Relaxed surfaces of TiHf3C4 (R-3m)

Miller indices refer to the conventional cell with roughly a = 3.2 Å, c = 31.6 Å. A slab's termination, or an adsorbate's site, needn't be the most stable one. Unless it was free, the lattice is the bulk crystal's, which may come from another functional.

A (01-18) slab (20 C, 15 Hf and 5 Ti atoms), relaxed in r2SCAN:
40
Lattice="3.2348 0 0 0 12.907 0 0 0 24.2422" pbc="T T F"
C 0 3.246 7.523
C 0 12.854 7.487
Hf 1.617 1.603 7.57
C 0 9.544 7.569
Hf 1.617 11.194 7.574
Hf 1.617 4.883 7.653
C 0 6.498 7.655
Ti 1.617 7.996 7.759
C 1.617 1.607 9.794
C 1.617 7.956 9.834
C 1.617 11.236 9.797
Hf 0 12.875 9.817
Hf 0 3.249 9.863
C 1.617 4.874 9.872
Ti 0 6.405 9.891
Hf 0 9.598 9.85
Hf 1.617 1.628 12.12
C 0 3.26 12.149
Ti 1.617 4.8 12.121
C 0 6.339 12.093
Hf 1.617 7.971 12.122
C 0 9.614 12.133
Hf 1.617 11.253 12.121
C 0 12.891 12.109
Hf 0 0.001 14.392
C 1.617 1.643 14.409
Ti 0 3.194 14.351
C 1.617 4.725 14.37
Hf 0 6.35 14.379
C 1.617 7.992 14.449
Hf 0 9.631 14.425
C 1.617 11.27 14.445
Ti 1.617 1.603 16.484
C 0 3.101 16.587
Hf 1.617 4.716 16.589
C 0 0.055 16.673
C 0 6.353 16.719
Hf 1.617 7.996 16.672
Hf 1.617 11.312 16.668
C 0 9.652 16.755
